Relaxed structures: Fm-3m GeTe(100) on I4/mmm Ba2SnO4(001)

5 cells of GeTe(100) on 5 of Ba2SnO4(001), with [03-1] along [2-10]; the film is strained by −1.4% and −1.4% in the plane and +0.2% along its normal. The learned potential PET-MAD placed the film on the substrate, for up to three pairs of terminations. DFT then relaxed up to 6 Å on each side of the interface, with the rest of the substrate held and the rest of the film rigid, and the same atoms of each slab alone.

The interface (30 Ba, 40 Ge, 60 O, 15 Sn and 40 Te atoms), relaxed in r2SCAN+rVV10:
185
Lattice="4.1438 8.2876 0 -8.2876 4.1438 0 0 0 56" pbc="T T F"
O -0.004 0.004 7.281
O -4.148 4.147 7.281
O -0.004 4.147 7.281
O -4.148 8.291 7.281
O -0.004 8.291 7.281
Ba -2.071 2.072 7.378
Ba -6.215 6.216 7.378
Ba -2.071 6.216 7.378
Ba 2.072 6.216 7.378
Ba -2.071 10.36 7.378
Sn -0.004 0.001 9.32
O -4.146 2.074 9.323
O -0.002 2.074 9.323
O -6.219 4.144 9.323
Sn -4.148 4.145 9.32
O -2.075 4.144 9.323
Sn -0.004 4.145 9.32
O 2.069 4.144 9.323
O -4.146 6.217 9.323
O -0.002 6.217 9.323
Sn -4.148 8.289 9.32
O -2.075 8.288 9.323
Sn -0.004 8.289 9.32
O 2.069 8.288 9.323
O -4.146 10.361 9.323
Ba -2.076 2.071 11.265
Ba -6.22 6.215 11.265
Ba -2.076 6.215 11.265
Ba 2.068 6.215 11.265
Ba -2.076 10.359 11.265
O -0.001 0.005 11.389
O -4.145 4.149 11.389
O -0.001 4.149 11.389
O -4.145 8.292 11.389
O -0.001 8.292 11.389
O -2.072 2.072 13.886
O -6.216 6.216 13.886
O -2.072 6.216 13.886
O 2.072 6.216 13.886
O -2.072 10.359 13.886
Ba 0 0 14.01
Ba -4.144 4.144 14.01
Ba 0 4.144 14.01
Ba -4.144 8.288 14.01
Ba 0 8.288 14.01
O -4.144 2.072 15.957
Sn -2.072 2.072 15.957
O 0 2.072 15.957
O -6.216 4.144 15.957
O -2.072 4.144 15.957
O 2.072 4.144 15.957
Sn -6.216 6.216 15.957
O -4.144 6.216 15.957
Sn -2.072 6.216 15.957
O 0 6.216 15.957
Sn 2.072 6.216 15.957
O -2.072 8.288 15.957
O 2.072 8.288 15.957
O -4.144 10.359 15.957
Sn -2.072 10.359 15.957
Ba 0 0 17.903
Ba -4.144 4.144 17.903
Ba 0 4.144 17.903
Ba -4.144 8.288 17.903
Ba 0 8.288 17.903
O -2.072 2.072 18.027
O -6.216 6.216 18.027
O -2.072 6.216 18.027
O 2.072 6.216 18.027
O -2.072 10.359 18.027
O -0.029 0.091 20.524
O 0.004 4.143 20.524
O -4.044 4.175 20.526
O -4.233 8.25 20.525
O 0.038 8.189 20.526
Ba -2.072 2.056 20.657
Ba -6.199 6.211 20.657
Ba -2.081 6.215 20.657
Ba 2.077 6.226 20.657
Ba -2.069 10.357 20.654
O -4.126 2.07 22.491
O -6.212 4.155 22.491
O -2.067 8.271 22.492
O -4.153 10.356 22.489
Sn 0.003 0.011 22.586
Sn -4.126 4.141 22.588
Sn 0.004 4.141 22.563
O -4.138 6.213 22.603
Sn -4.152 8.284 22.587
Sn 0.005 8.271 22.589
O 2.076 8.284 22.601
O -0.008 2.119 22.741
O 2.026 4.128 22.74
O -2.017 4.152 22.744
O 0.017 6.162 22.744
Ba -2.069 10.357 24.515
Ba -2.186 2.022 24.632
O -4.221 4.105 24.594
Ba -6.168 6.091 24.627
Ba -2.113 6.331 24.63
Ba 2.197 6.256 24.625
O -4.059 8.323 24.593
O -0.031 8.367 24.594
O -4.103 12.348 24.591
O 0.008 4.14 25.102
Ge 0.023 4.129 26.905
Te -0.34 1.209 27.828
Te -2.846 4.5 27.822
Te 0.451 7.011 27.826
Te -5.338 7.85 27.837
Te -2.021 10.318 27.973
Ge -5.671 4.917 28.055
Ge -2.552 7.483 28.056
Ge 0.816 9.834 28.057
Ge -4.91 10.855 28.055
Ge -0.349 1.296 30.674
Ge -2.785 4.508 30.675
Ge 0.428 6.944 30.681
Ge -5.422 7.872 30.686
Te -5.734 4.943 30.81
Te -2.446 7.413 30.806
Te 0.891 9.895 30.808
Ge -2.034 10.337 30.849
Te -4.927 10.752 30.806
Te 0.054 4.109 30.892
Te -0.367 1.218 33.832
Ge -3.267 1.633 33.832
Ge 0.048 4.119 33.832
Te -2.853 4.533 33.832
Ge -5.754 4.948 33.832
Te 0.462 7.02 33.832
Ge -2.439 7.434 33.832
Te -5.339 7.848 33.832
Te -2.024 10.335 33.832
Ge -4.925 10.749 33.832
Ge -0.367 1.218 36.809
Te -3.267 1.633 36.809
Te 0.048 4.119 36.809
Ge -2.853 4.533 36.809
Te -5.754 4.948 36.809
Ge 0.462 7.02 36.809
Te -2.439 7.434 36.809
Ge -5.339 7.848 36.809
Ge -2.024 10.335 36.809
Te -4.925 10.749 36.809
Te -0.367 1.218 39.787
Ge -3.267 1.633 39.787
Ge 0.048 4.119 39.787
Te -2.853 4.533 39.787
Ge -5.754 4.948 39.787
Te 0.462 7.02 39.787
Ge -2.439 7.434 39.787
Te -5.339 7.848 39.787
Te -2.024 10.335 39.787
Ge -4.925 10.749 39.787
Ge -0.367 1.218 42.764
Te -3.267 1.633 42.764
Te 0.048 4.119 42.764
Ge -2.853 4.533 42.764
Te -5.754 4.948 42.764
Ge 0.462 7.02 42.764
Te -2.439 7.434 42.764
Ge -5.339 7.848 42.764
Ge -2.024 10.335 42.764
Te -4.925 10.749 42.764
Te -0.323 1.16 45.767
Te -2.809 4.475 45.767
Te 0.506 6.962 45.767
Te -5.295 7.79 45.767
Te -1.98 10.277 45.767
Ge -3.316 1.692 45.891
Ge -0.001 4.178 45.891
Ge -5.803 5.007 45.891
Ge 3.314 6.664 45.891
Ge -2.488 7.493 45.891
Ge -0.46 1.343 48.547
Ge -2.947 4.658 48.547
Ge 0.369 7.144 48.547
Ge -5.433 7.973 48.547
Ge -2.118 10.459 48.547
Te 0.102 4.039 48.745
Te -5.699 4.867 48.745
Te -2.384 7.354 48.745
Te 0.931 9.84 48.745
Te -4.87 10.669 48.745

The strained slab of Fm-3m GeTe(100) alone (40 Ge and 40 Te atoms), relaxed in r2SCAN+rVV10:
80
Lattice="4.1438 8.2876 0 -8.2876 4.1438 0 0 0 34.56" pbc="T T F"
Te -0.339 1.18 6.783
Te -2.826 4.496 6.782
Te 0.49 6.982 6.783
Te -5.313 7.813 6.785
Te -1.999 10.298 6.785
Ge 0.047 4.112 7.014
Ge -5.754 4.942 7.011
Ge -2.44 7.428 7.013
Ge 0.874 9.913 7.013
Ge -4.926 10.742 7.011
Ge -0.362 1.208 9.659
Ge -2.846 4.523 9.656
Ge 0.467 7.008 9.659
Ge -5.335 7.839 9.659
Ge -2.019 10.325 9.659
Te 0.069 4.09 9.794
Te -5.731 4.921 9.793
Te -2.417 7.407 9.793
Te 0.897 9.892 9.794
Te -4.904 10.721 9.793
Te -0.349 1.196 12.814
Ge 0.066 4.097 12.814
Te -2.835 4.511 12.814
Ge -5.736 4.926 12.814
Te 0.48 6.997 12.814
Ge -2.421 7.412 12.814
Te -5.321 7.826 12.814
Ge 0.895 9.898 12.814
Te -2.006 10.312 12.814
Ge -4.907 10.727 12.814
Ge -0.349 1.196 15.791
Te 0.066 4.097 15.791
Ge -2.835 4.511 15.791
Te -5.736 4.926 15.791
Ge 0.48 6.997 15.791
Te -2.421 7.412 15.791
Ge -5.321 7.826 15.791
Te 0.895 9.898 15.791
Ge -2.006 10.312 15.791
Te -4.907 10.727 15.791
Te -0.349 1.196 18.769
Ge 0.066 4.097 18.769
Te -2.835 4.511 18.769
Ge -5.736 4.926 18.769
Te 0.48 6.997 18.769
Ge -2.421 7.412 18.769
Te -5.321 7.826 18.769
Ge 0.895 9.898 18.769
Te -2.006 10.312 18.769
Ge -4.907 10.727 18.769
Ge -0.349 1.196 21.747
Te 0.066 4.097 21.747
Ge -2.835 4.511 21.747
Te -5.736 4.926 21.747
Ge 0.48 6.997 21.747
Te -2.421 7.412 21.747
Ge -5.321 7.826 21.747
Te 0.895 9.898 21.747
Ge -2.006 10.312 21.747
Te -4.907 10.727 21.747
Te -0.305 1.138 24.75
Te -2.791 4.453 24.75
Te 0.524 6.939 24.75
Te -5.277 7.768 24.75
Te -1.962 10.254 24.75
Ge -3.298 1.67 24.873
Ge 0.017 4.156 24.873
Ge -5.785 4.985 24.873
Ge -2.47 7.471 24.873
Ge -4.956 10.786 24.873
Ge -0.442 1.321 27.529
Ge -2.929 4.636 27.529
Ge 0.387 7.122 27.529
Ge -5.415 7.951 27.529
Ge -2.1 10.437 27.529
Te 0.12 4.016 27.727
Te -5.681 4.845 27.727
Te -2.366 7.331 27.727
Te 0.949 9.818 27.727
Te -4.852 10.646 27.727
